Relaxed structures: Pn-3m Cu2O(111) on Imma Zn2SnO4(101) [spinel (111)]

2 cells of Cu2O(111) on 2 of Zn2SnO4(101), with [10-1] along [1-1-1]; the film is strained by +4.0% and +1.4% in the plane and −4.5% along its normal. The learned potential PET-MAD placed the film on the substrate, for up to three pairs of terminations. DFT then relaxed up to 6 Å on each side of the interface, with the rest of the substrate held and the rest of the film rigid, and the same atoms of each slab alone.

The interface (72 Cu, 116 O, 20 Sn and 40 Zn atoms), relaxed in r2SCAN+rVV10:
248
Lattice="-2.939 5.3651 0 -9.2958 -5.3651 0 0 0 57.6" pbc="T T F"
Zn -8.636 -0.339 6.582
Zn -8.955 -3.844 7.418
Zn -5.716 1.658 7.394
O -8.888 -1.935 7.5
O -10.181 0.592 7.474
O -7.394 0.719 7.465
O -4.175 0.649 7.603
O -1.223 0.619 7.64
O -5.74 3.475 7.586
O -5.854 -1.99 7.735
O -2.545 3.327 7.675
Zn -4.16 4.213 8.561
Sn -4.255 -1.083 8.676
Sn -2.668 1.545 8.679
Sn -10.418 -1.152 8.773
Sn -8.783 1.63 8.755
Zn -7.268 -1.124 8.921
O -8.858 -0.188 9.812
O -10.462 -2.86 9.921
O -7.276 -2.903 9.939
O -11.836 -0.321 9.931
O -2.789 -0.178 9.882
O -7.302 2.487 9.909
O -4.04 2.52 9.894
O -5.735 -0.325 9.951
Zn -5.608 1.558 10.528
Zn -8.883 -3.858 10.56
Zn -5.777 -1.985 11.212
Zn -2.704 3.379 11.174
Zn -8.966 -0.125 11.901
Zn -2.848 -0.125 11.901
O -8.915 -3.779 12.521
O -10.571 -1.108 12.51
O -7.317 -1.101 12.514
O -4.454 -1.108 12.51
O -5.736 1.586 12.521
O -8.874 1.756 12.51
O -2.757 1.756 12.51
O -4.139 4.264 12.514
Zn -10.49 -2.845 13.668
Sn -7.432 -2.845 13.668
Sn -11.96 -0.163 13.668
Sn -5.843 -0.163 13.668
Zn -7.312 2.52 13.668
Sn -4.253 2.52 13.668
O -8.928 -2.082 14.827
O -5.949 -1.912 14.816
O -10.485 0.775 14.823
O -7.231 0.782 14.827
O -4.368 0.775 14.823
O -1.114 0.782 14.827
O -5.75 3.283 14.827
O -2.77 3.453 14.816
Zn -8.837 -0.201 15.435
Zn -2.72 -0.201 15.435
Zn -9.027 -3.712 16.13
Zn -5.848 1.653 16.13
Zn -6.038 -1.859 16.825
Zn -2.86 3.506 16.825
O -10.508 -2.835 17.437
O -7.644 -2.842 17.433
O -8.927 -0.148 17.444
O -2.809 -0.148 17.444
O -12.065 0.022 17.433
O -5.947 0.022 17.433
O -7.329 2.53 17.437
O -4.466 2.523 17.433
Sn -9.033 -1.897 18.592
Zn -10.502 0.786 18.592
Sn -7.444 0.786 18.592
Zn -4.385 0.786 18.592
Sn -1.326 0.786 18.592
Sn -5.854 3.468 18.592
O -9.139 -3.646 19.739
O -7.558 -0.959 19.746
O -5.96 1.719 19.739
O -4.379 4.406 19.746
O -10.421 -0.952 19.75
O -4.304 -0.952 19.75
O -8.94 1.549 19.75
O -2.822 1.549 19.75
Zn -5.91 -1.935 20.358
Zn -2.731 3.43 20.358
Zn -9.039 -0.081 21.053
Zn -2.921 -0.081 21.053
Zn -9.229 -3.593 21.748
Zn -6.05 1.772 21.748
O -5.999 -1.882 22.367
O -9.137 -1.712 22.356
O -3.02 -1.712 22.356
O -10.52 0.796 22.36
O -7.656 0.789 22.356
O -4.402 0.796 22.36
O -1.538 0.789 22.356
O -2.821 3.483 22.367
Sn -10.634 -0.949 23.515
Zn -7.575 -0.949 23.515
Sn -4.516 -0.949 23.515
Sn -9.044 1.734 23.515
Sn -2.927 1.734 23.515
Zn -4.397 4.417 23.515
O -10.748 -2.693 24.669
O -7.494 -2.686 24.673
O -12.13 -0.185 24.673
O -6.013 -0.185 24.673
O -9.151 -0.015 24.663
O -3.033 -0.015 24.663
O -7.57 2.672 24.669
O -4.316 2.679 24.673
Zn -5.912 1.697 25.231
Zn -9.101 -3.674 25.326
Zn -6.193 -1.795 25.951
Zn -2.89 3.564 25.994
Zn -3.062 0.055 26.64
Zn -9.277 0.018 26.668
O -4.707 -0.92 27.227
O -5.958 1.72 27.227
O -9.171 -3.616 27.305
O -6.252 -3.437 27.258
O -10.862 -0.95 27.333
O -7.582 -0.942 27.303
O -3 1.913 27.288
O -4.382 4.423 27.285
Zn -7.555 2.652 28.131
Sn -6.086 -0.026 28.407
Sn -4.492 2.685 28.395
Sn -9.295 -5.332 28.514
Sn -7.716 -2.696 28.519
Zn -10.731 -2.675 28.565
O -7.51 1.008 29.429
O -6.087 3.458 29.414
O -1.44 0.943 29.549
O -7.8 -4.43 29.576
O -9.193 -1.897 29.581
O -4.739 1.003 29.604
O -6.205 -1.715 29.66
O -3.088 3.61 29.671
Zn -9.098 -0.026 29.791
Zn -3.049 -0.013 29.808
Zn -6.461 2.044 30.661
Cu -6.157 -1.783 31.587
Cu -2.992 3.584 31.594
O -2.934 -0.105 31.767
O -9.069 -0.002 31.768
Cu -9.137 -1.798 32.111
Cu -1.409 0.854 32.103
Cu -10.608 0.885 32.175
Cu -4.385 0.796 32.368
O -9.205 -3.571 32.501
Cu -7.588 0.77 32.468
Cu -5.85 3.592 32.484
O -5.97 1.718 32.58
O -6.049 -1.839 33.512
O -2.885 3.539 33.505
Cu -10.665 -0.944 34.201
Cu -2.876 1.803 34.249
Cu -9.183 -3.593 34.329
Cu -7.58 -1.031 34.278
Cu -4.572 -0.956 34.319
Cu -9.115 1.794 34.279
Cu -4.307 4.485 34.298
Cu -6.003 1.742 34.417
O -9.111 -0.038 34.81
O -2.979 -0.015 34.81
O -9.15 -3.624 36.161
O -5.971 1.741 36.225
Cu -10.679 -2.72 36.62
Cu -7.618 -2.719 36.623
Cu -12.148 -0.037 36.625
Cu -9.089 -0.037 36.624
Cu -6.03 -0.037 36.625
Cu -2.972 -0.037 36.624
Cu -7.5 2.646 36.62
Cu -4.439 2.646 36.623
O -6.088 -1.815 37.129
O -2.909 3.55 37.129
O -9.071 -0.048 38.456
O -2.953 -0.048 38.456
Cu -9.129 -1.825 38.962
Cu -6.07 -1.825 38.961
Cu -10.599 0.857 38.958
Cu -7.538 0.858 38.96
Cu -4.481 0.857 38.958
Cu -1.421 0.858 38.96
Cu -5.951 3.54 38.962
Cu -2.892 3.54 38.961
O -9.187 -3.603 39.466
O -6.008 1.762 39.466
O -6.052 -1.837 40.794
O -2.873 3.528 40.794
Cu -9.169 -3.614 41.298
Cu -10.637 -0.931 41.297
Cu -7.58 -0.931 41.295
Cu -4.519 -0.931 41.297
Cu -9.049 1.751 41.3
Cu -5.99 1.751 41.298
Cu -2.932 1.751 41.3
Cu -4.402 4.434 41.295
O -9.107 -0.026 41.803
O -2.989 -0.026 41.803
O -9.151 -3.625 43.131
O -5.972 1.74 43.131
Cu -10.679 -2.72 43.632
Cu -7.618 -2.719 43.635
Cu -12.148 -0.037 43.637
Cu -9.089 -0.037 43.636
Cu -6.03 -0.037 43.637
Cu -2.972 -0.037 43.636
Cu -7.5 2.646 43.632
Cu -4.439 2.646 43.635
O -6.088 -1.815 44.141
O -2.909 3.55 44.141
O -9.071 -0.048 45.468
O -2.953 -0.048 45.468
Cu -9.129 -1.825 45.974
Cu -6.07 -1.825 45.973
Cu -10.599 0.857 45.97
Cu -7.538 0.858 45.972
Cu -4.481 0.857 45.97
Cu -1.421 0.858 45.972
Cu -5.951 3.54 45.974
Cu -2.892 3.54 45.973
O -9.187 -3.603 46.478
O -6.008 1.762 46.478
O -6.019 -1.849 47.778
O -2.84 3.516 47.778
Cu -9.1 1.701 48.128
Cu -2.982 1.701 48.128
Cu -7.567 -0.959 48.235
Cu -4.389 4.406 48.235
Cu -8.958 -3.487 48.314
Cu -10.595 -0.96 48.289
Cu -4.477 -0.96 48.289
Cu -5.779 1.878 48.314
O -9.076 -0.053 48.763
O -2.959 -0.053 48.763
O -8.726 -3.403 50.162
Cu -8.192 0.757 50.247
Cu -2.074 0.757 50.247
O -5.547 1.962 50.162
Cu -7.104 -2.563 50.524
Cu -10.298 -2.486 50.546
Cu -11.851 0.133 50.482
Cu -5.733 0.133 50.482
Cu -3.925 2.802 50.524
Cu -7.12 2.879 50.546
O -5.669 -1.589 51.057
O -2.49 3.777 51.057

The strained slab of Pn-3m Cu2O(111) alone (72 Cu and 36 O atoms), relaxed in r2SCAN+rVV10:
108
Lattice="-2.939 5.3651 0 -9.2958 -5.3651 0 0 0 33.6" pbc="T T F"
O -9.546 -0.29 7.007
O -3.429 -0.29 7.007
Cu -11.022 0.62 7.519
Cu -4.905 0.62 7.519
Cu -9.479 -2.013 7.582
Cu -8.115 0.681 7.57
Cu -1.998 0.681 7.57
Cu -6.301 3.352 7.582
O -9.657 -3.839 7.904
Cu -7.06 -2.636 7.912
O -6.479 1.526 7.904
Cu -3.881 2.729 7.912
O -6.074 -1.823 9.318
O -2.895 3.542 9.318
Cu -9.374 -3.73 9.752
Cu -10.685 -0.919 9.847
Cu -4.568 -0.919 9.847
Cu -6.195 1.635 9.752
Cu -7.584 -0.925 9.873
Cu -4.406 4.44 9.873
Cu -9.003 1.793 9.981
Cu -2.885 1.793 9.981
O -9.135 -0.028 10.32
O -3.018 -0.028 10.32
O -9.144 -3.628 11.59
O -5.965 1.738 11.59
Cu -10.676 -2.725 12.129
Cu -7.616 -2.724 12.131
Cu -12.146 -0.042 12.133
Cu -9.087 -0.042 12.132
Cu -6.028 -0.042 12.133
Cu -2.969 -0.042 12.132
Cu -7.498 2.641 12.129
Cu -4.437 2.641 12.131
O -6.086 -1.82 12.637
O -2.907 3.545 12.637
O -9.068 -0.053 13.965
O -2.951 -0.053 13.965
Cu -9.127 -1.83 14.47
Cu -6.068 -1.83 14.469
Cu -10.597 0.852 14.466
Cu -7.536 0.853 14.468
Cu -4.479 0.852 14.466
Cu -1.419 0.853 14.468
Cu -5.948 3.535 14.47
Cu -2.89 3.535 14.469
O -9.184 -3.608 14.974
O -6.006 1.757 14.974
O -6.05 -1.842 16.302
O -2.871 3.523 16.302
Cu -9.167 -3.619 16.807
Cu -10.634 -0.936 16.805
Cu -7.578 -0.936 16.803
Cu -4.517 -0.936 16.805
Cu -9.047 1.746 16.808
Cu -5.988 1.746 16.807
Cu -2.93 1.746 16.808
Cu -4.399 4.429 16.803
O -9.104 -0.031 17.312
O -2.987 -0.031 17.312
O -9.148 -3.63 18.639
O -5.97 1.735 18.639
Cu -10.676 -2.725 19.141
Cu -7.616 -2.724 19.143
Cu -12.146 -0.042 19.145
Cu -9.087 -0.042 19.144
Cu -6.028 -0.042 19.145
Cu -2.969 -0.042 19.144
Cu -7.498 2.641 19.141
Cu -4.437 2.641 19.143
O -6.086 -1.82 19.649
O -2.907 3.545 19.649
O -9.068 -0.053 20.977
O -2.951 -0.053 20.977
Cu -9.127 -1.83 21.483
Cu -6.068 -1.83 21.481
Cu -10.597 0.852 21.478
Cu -7.536 0.853 21.48
Cu -4.479 0.852 21.478
Cu -1.419 0.853 21.48
Cu -5.948 3.535 21.483
Cu -2.89 3.535 21.481
O -9.184 -3.608 21.986
O -6.006 1.757 21.986
O -6.016 -1.854 23.287
O -2.838 3.511 23.287
Cu -9.097 1.696 23.636
Cu -2.98 1.696 23.636
Cu -7.565 -0.964 23.744
Cu -4.386 4.401 23.744
Cu -8.955 -3.492 23.822
Cu -10.592 -0.965 23.797
Cu -4.475 -0.965 23.797
Cu -5.777 1.873 23.822
O -9.074 -0.058 24.272
O -2.957 -0.058 24.272
O -8.723 -3.408 25.67
O -5.545 1.957 25.67
Cu -8.189 0.752 25.755
Cu -2.072 0.752 25.755
Cu -7.102 -2.568 26.033
Cu -11.848 0.128 25.991
Cu -5.731 0.128 25.991
Cu -3.923 2.797 26.033
Cu -10.296 -2.491 26.055
Cu -7.117 2.874 26.055
O -5.666 -1.594 26.566
O -2.488 3.772 26.566
